Relaxed structures from a DFT study of N on P's site next to a vacancy of P in GaP (F-43m)

They can include metastable forms and reference structures, such as a clean host or a free molecule. Learned potentials proposed many of the starting structures, and made any amorphous part.

A periodic cell (Ga128NP126, charge +3), relaxed in r2SCAN:
255
Lattice="-10.9039 10.9039 10.9039 10.9039 -10.9039 10.9039 10.9039 10.9039 -10.9039" pbc="T T T"
Ga 10.828 8.667 -8.667
P 9.622 9.555 -6.866
P 6.822 12.27 -6.812
Ga 8.19 8.17 -5.515
Ga 10.622 5.145 -5.145
P 6.81 4.089 -4.089
P 12.307 4.051 -4.05
P 9.53 6.847 -4.068
P 15.01 6.783 -4.065
P 6.851 9.539 -4.121
P 12.228 9.572 -4.063
P 4.093 12.267 -4.092
Ga 5.442 2.721 -2.721
Ga 10.88 2.678 -2.678
Ga 16.359 2.724 -2.724
Ga 8.143 5.434 -2.69
Ga 13.621 5.46 -2.665
Ga 5.466 8.177 -2.748
Ga 10.917 8.172 -2.67
Ga 8.183 10.906 -2.732
Ga 5.454 13.63 -2.734
Ga 2.727 16.392 -2.711
P 6.807 1.361 -1.36
P 17.723 1.362 -1.361
P 4.089 4.095 -1.367
P 9.535 4.084 -1.35
P 14.999 4.082 -1.353
P 6.808 6.823 -1.354
P 4.1 9.537 -1.379
P 9.537 9.546 -1.356
P 6.815 12.268 -1.37
P 4.077 14.999 -1.367
P 1.383 1.349 -1.349
P 12.274 1.345 -1.345
P 12.266 6.815 -1.326
P 1.36 17.791 -1.336
Ga 5.437 0.005 -0.005
Ga 10.895 -0.014 0.014
Ga 16.352 0.004 -0.004
Ga 2.728 2.74 -0.008
Ga 8.162 2.715 0.014
Ga 13.628 2.723 0.013
Ga 5.443 5.447 0.007
Ga 10.892 5.44 0.028
Ga 0.001 5.461 -0.003
Ga 2.732 8.175 -0.012
Ga 8.179 8.175 0.01
Ga 5.461 10.893 -0.013
Ga 2.739 13.588 -0.039
Ga 0.139 -0.062 0.062
Ga 2.515 19.284 0.113
N 1.336 -1.295 1.295
P 4.022 1.31 1.349
P 1.324 14.967 1.332
P -1.282 17.77 1.349
P 6.798 -1.362 1.362
P 12.268 -1.368 1.368
P 17.726 -1.36 1.36
P -1.31 1.329 1.353
P 9.536 1.359 1.367
P 14.996 1.361 1.367
P 1.361 4.095 1.357
P 6.784 4.064 1.368
P 12.266 4.083 1.372
P -1.364 6.817 1.363
P 4.086 6.818 1.362
P 9.528 6.806 1.373
P 1.361 9.533 1.356
P 6.814 9.54 1.363
P 4.089 12.255 1.357
Ga 3 16.072 2.44
Ga 2.515 -0.113 2.524
Ga 5.472 -2.739 2.739
Ga 10.905 -2.73 2.731
Ga 16.34 -2.711 2.711
Ga 8.174 -0.009 2.725
Ga 13.625 0.005 2.73
Ga 19.074 0.032 2.704
Ga -0.014 2.749 2.718
Ga 5.401 2.693 2.724
Ga 10.899 2.72 2.733
Ga 16.358 2.728 2.723
Ga 8.158 5.435 2.731
Ga 13.631 5.45 2.731
Ga 2.718 5.458 2.722
Ga -0.003 8.175 2.73
Ga 5.453 8.173 2.725
Ga 10.9 8.174 2.729
Ga -2.725 10.894 2.729
Ga 2.737 10.876 2.718
Ga 8.183 10.899 2.72
Ga 0.013 13.574 2.732
Ga 5.484 13.592 2.706
Ga -2.714 16.419 2.734
P 4.007 -1.356 3.982
P 1.36 1.336 4.017
P 6.832 -4.085 4.085
P 12.266 -4.093 4.094
P 17.706 -4.079 4.079
P 9.542 -1.36 4.088
P 14.991 -1.359 4.088
P 6.801 1.358 4.073
P 12.268 1.37 4.097
P -1.366 4.097 4.089
P 4.081 4.09 4.08
P 9.533 4.083 4.089
P 14.996 4.089 4.091
P -4.093 6.815 4.092
P 1.36 6.817 4.092
P 6.811 6.812 4.089
P 12.264 6.812 4.087
P -1.376 9.531 4.098
P 4.097 9.534 4.096
P 9.54 9.541 4.088
P 1.362 12.23 4.09
P 6.824 12.258 4.098
P -1.374 14.973 4.057
P 4.105 14.969 4.121
Ga 5.497 -5.442 5.442
Ga 13.628 -2.726 5.448
Ga 5.428 0.025 5.429
Ga 16.359 -0.001 5.445
Ga 0.01 0.061 5.429
Ga 2.727 2.711 5.416
Ga 5.449 5.451 5.449
Ga 10.9 5.45 5.448
Ga 8.175 8.178 5.446
Ga 13.622 8.182 5.446
Ga 2.717 13.57 5.444
Ga 10.905 -5.457 5.458
Ga 16.345 -5.454 5.454
Ga 8.191 -2.716 5.457
Ga 10.906 0.003 5.451
Ga -2.726 2.739 5.451
Ga 8.169 2.724 5.451
Ga 13.632 2.737 5.46
Ga -0.003 5.456 5.454
Ga -2.746 8.173 5.469
Ga 2.727 8.173 5.454
Ga -0.012 10.876 5.464
Ga 5.463 10.892 5.461
Ga -2.761 13.594 5.47
Ga 3.001 -2.44 5.736
P 6.816 -6.817 6.817
P 12.266 -6.825 6.825
P 9.541 -4.088 6.815
P 14.994 -4.086 6.81
P 6.79 -1.359 6.791
P 12.265 -1.364 6.81
P -1.363 1.37 6.813
P 4.077 1.367 6.809
P 9.535 1.364 6.809
P -4.093 4.094 6.816
P 1.364 4.074 6.793
P 6.811 4.089 6.811
P 12.268 4.111 6.831
P -1.371 6.815 6.821
P 4.092 6.813 6.815
P 9.538 6.815 6.807
P -4.12 9.536 6.84
P 1.362 9.532 6.821
P 6.836 9.541 6.833
P -1.369 12.255 6.82
P 4.095 12.258 6.822
Ga 10.897 -8.189 8.19
Ga 8.185 -5.451 8.177
Ga 13.626 -5.449 8.175
Ga 5.484 -2.706 8.216
Ga 10.905 -2.723 8.175
Ga 2.739 0.039 8.22
Ga 8.169 0.009 8.169
Ga 13.638 -0.009 8.165
Ga 0.001 2.738 8.175
Ga 5.454 2.734 8.178
Ga 10.905 2.729 8.166
Ga 2.728 5.444 8.167
Ga -2.735 5.454 8.18
Ga 8.178 5.454 8.166
Ga -5.503 8.18 8.211
Ga -0.005 8.171 8.184
Ga 5.454 8.181 8.176
Ga 10.89 8.187 8.155
Ga -2.742 10.89 8.189
Ga 2.724 10.891 8.181
Ga 8.202 10.915 8.196
P 9.546 -6.814 9.541
P 12.266 -4.086 9.535
P 9.53 -1.362 9.529
P 12.257 1.349 9.524
P 6.815 1.37 9.54
P -1.368 4.096 9.54
P 4.093 4.092 9.541
P 9.541 4.091 9.534
P -4.103 6.831 9.546
P 1.364 6.807 9.534
P 6.822 6.812 9.538
P -1.368 9.537 9.546
P 4.092 9.537 9.543
P 6.824 -4.098 9.55
P 4.09 -1.357 9.553
P 1.353 1.38 9.555
P -6.882 9.556 9.594
P 9.594 9.552 9.575
Ga 10.913 5.475 10.843
Ga 8.202 -8.196 10.893
Ga 5.464 -5.461 10.916
Ga 2.737 -2.717 10.932
Ga 8.183 -2.72 10.909
Ga -0.003 0.008 10.916
Ga 5.461 0.013 10.915
Ga 10.901 -0.011 10.897
Ga -2.735 2.735 10.895
Ga 2.734 2.74 10.913
Ga 8.183 2.732 10.902
Ga -5.476 5.475 10.88
Ga 0.002 5.453 10.901
Ga 5.455 5.459 10.905
Ga -2.73 8.18 10.913
Ga 2.721 8.175 10.899
Ga 8.17 8.201 10.872
P 6.836 -6.833 12.267
P 4.097 -4.096 12.274
P 1.361 -1.356 12.275
P 6.814 -1.363 12.268
P -1.374 1.375 12.267
P 4.1 1.379 12.271
P 9.537 1.356 12.262
P -4.114 4.113 12.263
P 1.361 4.094 12.268
P 6.851 4.121 12.269
P -1.362 6.816 12.265
P 4.087 6.816 12.263
P -6.898 6.922 12.26
Ga 8.175 -5.446 13.63
Ga 5.453 -2.725 13.635
Ga 2.732 0.012 13.633
Ga 0.001 2.729 13.627
Ga 5.466 2.748 13.632
Ga -2.713 5.447 13.621
Ga 2.724 5.456 13.63
P 4.086 -1.362 14.991
P 1.362 1.369 14.99
P 6.808 1.354 14.985
P -1.363 4.089 14.992
P 4.09 4.094 14.991
Ga 0.001 0.003 16.347
Ga 5.449 -5.448 16.357
Ga 5.443 -0.007 16.361
Ga -2.719 2.727 16.355
Ga 2.722 2.729 16.354
P 4.081 -4.08 17.718
P 1.361 -1.356 17.713
P -1.358 1.363 17.719
P 4.089 1.368 17.713
Ga 2.728 0.008 19.068

A periodic cell (Ga128NP126, charge +3), relaxed in HSE06:
255
Lattice="-10.93 10.93 10.93 10.93 -10.93 10.93 10.93 10.93 -10.93" pbc="T T T"
Ga 8.211 10.922 -8.211
P 9.566 9.559 -6.835
P 6.849 12.305 -6.85
Ga 8.21 8.182 -5.475
Ga 13.659 8.19 -5.465
Ga 5.514 10.908 -5.515
P 6.825 4.1 -4.092
P 4.098 6.827 -4.098
P 9.567 6.801 -4.123
P 15.023 6.828 -4.098
P 6.842 9.558 -4.103
P 12.295 9.557 -4.103
P 4.138 12.337 -4.139
Ga 3.052 10.634 -3.052
Ga 5.461 2.73 -2.729
Ga 10.925 2.725 -2.725
Ga 2.734 5.455 -2.734
Ga 8.204 5.456 -2.736
Ga 13.657 5.463 -2.733
Ga 5.502 8.161 -2.749
Ga 10.933 8.178 -2.749
Ga 8.224 10.918 -2.744
Ga 5.525 13.654 -2.723
Ga 2.721 16.443 -2.721
P 6.824 1.367 -1.362
P 12.297 1.365 -1.364
P 4.093 4.101 -1.363
P 9.562 4.096 -1.363
P 15.027 4.103 -1.368
P 1.354 6.819 -1.355
P 6.84 6.823 -1.357
P 12.295 6.828 -1.368
P 9.572 9.552 -1.374
P 6.868 12.296 -1.366
P 4.124 15.049 -1.397
P 1.36 17.78 -1.361
P 4.121 9.55 -1.333
Ga 0.003 0.002 -0.004
Ga 5.461 0.002 0.004
Ga 2.727 2.731 0.001
Ga 8.184 2.739 -0.002
Ga 13.663 2.734 -0.004
Ga 19.121 2.729 -0.003
Ga -0.017 5.45 0.017
Ga 5.441 5.48 0
Ga 10.927 5.467 -0.004
Ga 16.39 5.467 0.004
Ga 2.667 8.21 -0.007
Ga 8.206 8.199 -0.002
Ga 13.655 8.196 0.001
Ga 5.52 10.945 -0.006
Ga 0.012 16.416 -0.013
Ga 3.027 13.953 0.301
Ga -0.504 10.844 0.503
P 1.363 -1.364 1.37
P -1.362 1.369 1.361
P 4.092 1.366 1.366
P 9.555 1.366 1.359
P 15.033 1.366 1.358
P 1.364 4.098 1.371
P 6.814 4.111 1.363
P 12.302 4.108 1.361
P -1.371 6.84 1.371
P 9.563 6.831 1.366
P 4.065 6.869 1.364
P 1.312 9.644 1.383
P 6.836 9.562 1.372
N -1.436 12.267 1.436
P 4.124 12.258 1.401
P 1.256 14.949 1.378
P -1.368 17.744 1.368
P 4.073 17.736 1.372
Ga -0.208 13.447 2.618
Ga 5.454 -2.741 2.742
Ga 2.73 0.003 2.737
Ga 8.189 -0.002 2.722
Ga 13.674 -0.012 2.705
Ga 0.002 2.729 2.738
Ga 5.449 2.741 2.724
Ga 10.919 2.745 2.705
Ga 16.397 2.732 2.72
Ga -2.738 5.462 2.737
Ga 2.724 5.469 2.733
Ga 8.183 5.475 2.722
Ga 13.67 5.478 2.721
Ga 5.457 8.204 2.735
Ga 10.923 8.205 2.728
Ga 8.208 10.928 2.741
Ga -2.673 11.075 2.672
Ga -2.739 16.38 2.738
Ga -0.003 19.125 2.725
Ga -0.023 8.188 2.768
Ga 2.706 10.941 2.795
Ga 5.507 13.675 2.774
Ga 2.706 16.374 2.76
P -1.381 14.961 4.044
P 6.829 -4.098 4.107
P 4.091 -1.371 4.101
P 9.557 -1.368 4.093
P 15.032 -1.372 4.088
P 1.373 1.368 4.107
P 6.811 1.357 4.084
P 12.295 1.366 4.061
P -1.364 4.103 4.098
P 4.094 4.104 4.1
P 9.557 4.101 4.088
P 15.034 4.106 4.091
P -4.099 6.837 4.098
P 1.367 6.838 4.104
P 6.823 6.832 4.1
P 12.304 6.843 4.089
P -1.379 9.619 4.064
P 4.094 9.565 4.106
P 9.562 9.554 4.112
P -4.087 12.319 4.087
P 1.29 12.295 4.071
P 6.845 12.287 4.118
P 4.09 15.018 4.103
P 1.348 17.749 4.096
P -4.097 17.754 4.097
Ga 13.678 -2.769 5.427
Ga 10.935 0.015 5.409
Ga 8.155 2.745 5.422
Ga 13.652 2.724 5.405
Ga 10.909 5.501 5.426
Ga -2.745 8.223 5.447
Ga -0.004 16.344 5.432
Ga 5.463 -5.462 5.473
Ga 10.93 -5.45 5.488
Ga 8.195 -2.726 5.472
Ga 0.006 -0.004 5.46
Ga 5.451 0.002 5.469
Ga -2.721 2.732 5.463
Ga 2.739 2.735 5.477
Ga -5.465 5.469 5.464
Ga -0.004 5.467 5.469
Ga 5.456 5.468 5.466
Ga 2.73 8.199 5.479
Ga 8.187 8.189 5.475
Ga -5.455 10.924 5.455
Ga -0.011 10.917 5.488
Ga 5.461 10.932 5.478
Ga 10.926 10.932 5.468
Ga -2.741 13.666 5.48
Ga 2.694 13.665 5.451
Ga -5.461 16.386 5.461
P 6.83 -6.826 6.835
P 12.292 -6.829 6.837
P 6.823 -1.365 6.835
P 12.262 -1.38 6.809
P 9.528 1.328 6.805
P -1.358 1.366 6.826
P -4.091 4.106 6.825
P 1.367 4.103 6.832
P 6.826 4.088 6.839
P 12.327 4.119 6.805
P -6.83 6.834 6.83
P 4.098 6.828 6.837
P -1.368 6.854 6.814
P -4.1 9.57 6.832
P 1.364 9.561 6.84
P 6.828 9.559 6.839
P -6.822 12.297 6.822
P -1.374 12.295 6.837
P 4.075 12.299 6.816
P 1.356 15.021 6.833
P 9.565 -4.061 6.865
P 4.114 1.369 6.855
P 9.558 6.806 6.857
Ga 10.629 3.023 7.902
Ga 10.929 -8.199 8.203
Ga 8.197 -5.461 8.205
Ga 5.451 -2.731 8.2
Ga 2.727 -0.002 8.197
Ga 8.134 0.011 8.223
Ga 0.004 2.734 8.196
Ga 5.479 2.735 8.235
Ga 8.169 5.444 8.224
Ga -2.721 5.478 8.189
Ga 2.732 5.463 8.202
Ga -5.467 8.206 8.199
Ga -0.002 8.196 8.204
Ga 5.465 8.19 8.2
Ga 10.918 8.212 8.193
Ga -8.193 10.932 8.193
Ga -2.737 10.932 8.207
Ga 2.732 10.928 8.203
Ga 8.193 10.933 8.2
Ga 5.452 13.665 8.19
Ga 10.937 -2.72 8.262
P 9.558 -6.832 9.565
P 6.825 -4.092 9.562
P 4.089 -1.369 9.565
P 9.546 -1.286 9.618
P 1.363 1.365 9.562
P 6.858 1.365 9.639
P -1.361 4.108 9.557
P 4.097 4.092 9.574
P -4.09 6.843 9.555
P 1.368 6.828 9.565
P 6.833 6.819 9.581
P -6.833 9.565 9.565
P -1.367 9.565 9.566
P 4.103 9.557 9.565
P 9.56 9.565 9.566
P -9.561 12.296 9.56
P 6.822 12.298 9.556
P 9.551 4.019 9.674
Ga 0.001 -0.002 10.927
Ga 5.441 -0.013 10.94
Ga -2.705 2.745 10.94
Ga 2.725 2.725 10.935
Ga 5.497 5.414 10.933
Ga 0.004 5.467 10.932
Ga -8.193 8.212 10.941
Ga -2.728 8.205 10.937
Ga 2.749 8.178 10.926
Ga 8.205 8.195 10.933
Ga 0.003 10.928 10.928
Ga 5.47 10.926 10.923
Ga 8.162 -2.742 10.953
Ga -5.427 5.501 10.95
Ga 8.312 2.517 11.137
P 6.831 -6.827 12.293
P 4.116 -4.076 12.297
P 1.363 -1.365 12.297
P 6.866 -1.311 12.308
P -1.36 1.366 12.304
P 4.092 1.365 12.304
P 6.885 4.031 12.311
P -4.089 4.101 12.303
P 1.362 4.096 12.298
P -1.367 6.831 12.297
P 4.123 6.801 12.292
P -4.112 9.554 12.298
P 1.374 9.552 12.287
P 6.834 9.559 12.293
Ga 5.475 8.182 13.649
Ga 5.482 -2.707 13.674
Ga 2.722 0.002 13.666
Ga 0.002 2.739 13.675
Ga 5.449 2.736 13.671
Ga -2.723 5.475 13.676
Ga 2.735 5.456 13.655
Ga 0.001 8.199 13.653
P 4.097 -1.36 15.029
P 1.362 1.367 15.035
P -1.364 4.111 15.045
P 4.091 4.1 15.034
P 1.357 6.823 15.019
Ga 2.731 -2.723 16.396
Ga -2.724 2.741 16.41
Ga 2.729 2.73 16.399
P 1.364 -1.365 17.762
P -1.366 1.366 17.768

A periodic cell (Ga128NP126, charge +1), relaxed in r2SCAN:
255
Lattice="-10.9039 10.9039 10.9039 10.9039 -10.9039 10.9039 10.9039 10.9039 -10.9039" pbc="T T T"
Ga 10.917 8.577 -8.576
P 9.622 9.551 -6.872
P 6.825 12.266 -6.812
Ga 13.531 7.952 -5.628
Ga 8.218 8.167 -5.507
Ga 5.458 10.904 -5.451
Ga 10.901 5.368 -5.368
Ga 16.368 5.437 -5.437
P 12.28 9.448 -4.183
P 6.82 4.095 -4.095
P 12.309 4.065 -4.065
P 4.093 6.819 -4.092
P 9.578 6.829 -4.113
P 14.966 6.796 -4.123
P 6.856 9.537 -4.12
P 4.094 12.273 -4.083
Ga 5.454 2.727 -2.727
Ga 10.892 2.711 -2.711
Ga 16.368 2.722 -2.722
Ga 8.188 5.444 -2.734
Ga 2.726 5.454 -2.727
Ga 13.652 5.455 -2.706
Ga 5.471 8.182 -2.745
Ga 10.925 8.19 -2.727
Ga 2.728 10.923 -2.71
Ga 8.185 10.907 -2.728
Ga 5.444 13.642 -2.713
Ga 2.722 16.399 -2.691
P 6.813 1.364 -1.364
P 12.272 1.358 -1.358
P 17.73 1.357 -1.356
P 4.093 4.093 -1.367
P 9.542 4.09 -1.36
P 15.005 4.08 -1.354
P 6.829 6.818 -1.374
P 12.269 6.813 -1.36
P 4.102 9.545 -1.372
P 9.547 9.54 -1.368
P 6.813 12.272 -1.365
P 1.382 1.333 -1.332
P 1.366 12.297 -1.334
P 4.071 15.012 -1.345
P 1.361 17.788 -1.311
Ga 5.444 0.005 -0.004
Ga 10.9 -0.005 0.005
Ga 16.355 0.001 -0.001
Ga 2.734 2.731 -0.003
Ga 8.172 2.723 0.004
Ga 13.631 2.725 0.006
Ga 0.005 5.457 0.002
Ga 5.458 5.45 -0.004
Ga 10.905 5.453 0.006
Ga 2.732 8.181 -0.007
Ga 8.183 8.18 0
Ga 5.45 10.912 0
Ga 0.029 16.358 -0.007
Ga 5.367 16.402 0.043
Ga 0.159 -0.102 0.102
Ga 2.719 13.68 0.054
N 1.349 -1.316 1.317
P 6.804 -1.362 1.362
P 12.268 -1.366 1.366
P 17.726 -1.361 1.362
P -1.301 1.32 1.357
P 4.026 1.304 1.354
P 9.538 1.361 1.366
P 14.996 1.362 1.367
P 1.364 4.089 1.361
P 6.789 4.063 1.366
P 12.267 4.088 1.367
P 4.093 6.817 1.357
P 9.532 6.807 1.366
P 1.363 9.541 1.359
P 6.814 9.546 1.36
P -1.357 12.272 1.364
P 4.083 12.277 1.371
P 6.778 15.027 1.367
P -1.281 17.776 1.354
P 3.957 17.795 1.428
P 1.376 15.087 1.457
Ga 2.552 -0.155 2.548
Ga 5.434 -2.72 2.72
Ga 10.902 -2.73 2.73
Ga 16.349 -2.717 2.717
Ga 8.171 -0.006 2.724
Ga 13.627 0.005 2.731
Ga 19.087 0.02 2.708
Ga -0.003 2.731 2.729
Ga 5.408 2.684 2.724
Ga 10.901 2.724 2.729
Ga 16.362 2.727 2.725
Ga 8.163 5.436 2.727
Ga -2.724 5.455 2.727
Ga 2.724 5.455 2.722
Ga 13.633 5.452 2.727
Ga -0.005 8.179 2.726
Ga 5.454 8.178 2.724
Ga 10.9 8.179 2.725
Ga -2.721 10.904 2.724
Ga 2.729 10.9 2.729
Ga 8.171 10.915 2.724
Ga 0.021 13.631 2.714
Ga 5.43 13.655 2.728
Ga -2.686 16.411 2.737
Ga 2.626 16.53 2.955
P 3.959 -1.426 4.012
P 1.361 1.311 4.02
P 6.799 -4.086 4.087
P 12.267 -4.094 4.095
P 17.72 -4.078 4.079
P 9.539 -1.363 4.09
P 14.994 -1.359 4.091
P 6.779 1.332 4.083
P 12.268 1.372 4.099
P -1.363 4.092 4.091
P 4.083 4.083 4.081
P 9.529 4.077 4.091
P 14.998 4.09 4.092
P -4.091 6.816 4.092
P 1.361 6.816 4.09
P 6.813 6.812 4.088
P 12.265 6.814 4.088
P -1.372 9.538 4.097
P 4.098 9.541 4.095
P 9.536 9.547 4.086
P -4.075 12.278 4.086
P 1.365 12.264 4.092
P 6.804 12.283 4.09
P -1.326 15.017 4.075
P 4.063 15.026 4.108
Ga 16.356 -5.449 5.449
Ga 8.17 -2.729 5.445
Ga 5.368 -0.041 5.406
Ga 2.722 2.692 5.409
Ga 8.156 2.707 5.447
Ga 5.451 5.446 5.449
Ga 8.18 8.177 5.449
Ga 2.748 13.609 5.45
Ga 10.902 -5.46 5.46
Ga 13.628 -2.721 5.455
Ga 0.029 0.008 5.45
Ga 10.902 0.002 5.454
Ga -2.721 2.73 5.457
Ga 13.632 2.739 5.466
Ga 10.901 5.446 5.451
Ga -5.453 5.456 5.459
Ga -0.004 5.453 5.458
Ga -2.741 8.178 5.468
Ga 2.729 8.177 5.452
Ga -5.446 10.909 5.454
Ga 0.001 10.897 5.451
Ga 5.469 10.9 5.462
Ga -2.715 13.639 5.46
P 6.828 -6.822 6.823
P 12.268 -6.829 6.83
P 9.539 -4.087 6.813
P 6.778 -1.366 6.781
P 12.269 -1.35 6.824
P 4.071 1.345 6.796
P -1.353 1.356 6.808
P 9.535 1.364 6.814
P -4.093 4.091 6.822
P 1.365 4.066 6.792
P 6.811 4.082 6.814
P 12.269 4.112 6.838
P -6.821 6.823 6.821
P -1.376 6.813 6.827
P 4.094 6.812 6.814
P 9.541 6.813 6.812
P -4.115 9.538 6.841
P 1.363 9.537 6.816
P 6.841 9.541 6.834
P -6.811 12.271 6.811
P -1.362 12.264 6.814
P 4.101 12.257 6.824
Ga 2.719 -0.054 8.127
Ga 10.903 -8.2 8.201
Ga 8.184 -5.453 8.181
Ga 5.429 -2.728 8.152
Ga 10.902 -2.721 8.175
Ga 8.156 -0.002 8.157
Ga 0.001 2.724 8.175
Ga 5.444 2.714 8.166
Ga 10.905 2.729 8.18
Ga 2.728 5.438 8.165
Ga 8.184 5.447 8.174
Ga -2.748 5.458 8.198
Ga -5.496 8.18 8.221
Ga -0.003 8.175 8.18
Ga 5.458 8.179 8.177
Ga 10.901 8.175 8.173
Ga -8.17 10.907 8.174
Ga -2.732 10.9 8.182
Ga 2.727 10.898 8.179
Ga 8.213 10.908 8.204
P 9.55 -6.816 9.545
P 6.804 -4.09 9.525
P 12.268 -4.084 9.537
P 4.083 -1.37 9.531
P 9.53 -1.357 9.529
P 1.366 1.334 9.51
P 6.813 1.365 9.536
P -1.369 4.09 9.541
P 4.094 4.083 9.536
P 9.551 4.096 9.549
P 1.364 6.805 9.533
P 6.825 6.812 9.542
P -1.366 9.538 9.543
P 4.092 9.537 9.543
P -4.125 6.821 9.573
P 9.603 9.547 9.584
P -6.878 9.55 9.601
Ga 8.213 -8.204 10.9
Ga 5.469 -5.461 10.907
Ga 2.729 -2.728 10.908
Ga 8.171 -2.724 10.893
Ga -0.002 0.006 10.902
Ga 5.45 0 10.896
Ga 10.902 0.002 10.898
Ga -2.748 2.747 10.907
Ga 2.728 2.71 10.885
Ga 8.185 2.728 10.901
Ga -0.002 5.451 10.902
Ga 5.458 5.451 10.905
Ga -2.733 8.18 10.911
Ga 2.723 8.173 10.899
Ga 8.183 8.196 10.885
Ga -8.352 8.356 11.06
P 6.841 -6.834 12.266
P 4.098 -4.095 12.267
P 9.536 -4.086 12.261
P 1.363 -1.359 12.267
P 6.814 -1.36 12.262
P -1.374 1.375 12.261
P 4.102 1.373 12.263
P 1.365 4.08 12.255
P 6.856 4.121 12.271
P -1.365 6.814 12.267
P 4.09 6.813 12.264
Ga 5.454 -2.724 13.63
Ga 2.732 0.007 13.627
Ga -0.002 2.729 13.625
Ga 5.471 2.745 13.626
Ga 2.724 5.449 13.625
Ga -2.734 5.459 13.633
P 4.093 -1.357 14.991
P 1.364 1.367 14.988
P -1.365 4.091 14.991
P 4.093 4.092 14.989
Ga 2.725 -2.722 16.353
Ga 0.005 -0.002 16.351
Ga -2.72 2.724 16.357
Ga 2.726 2.727 16.354
P 1.365 -1.361 17.719
P -1.353 1.359 17.72
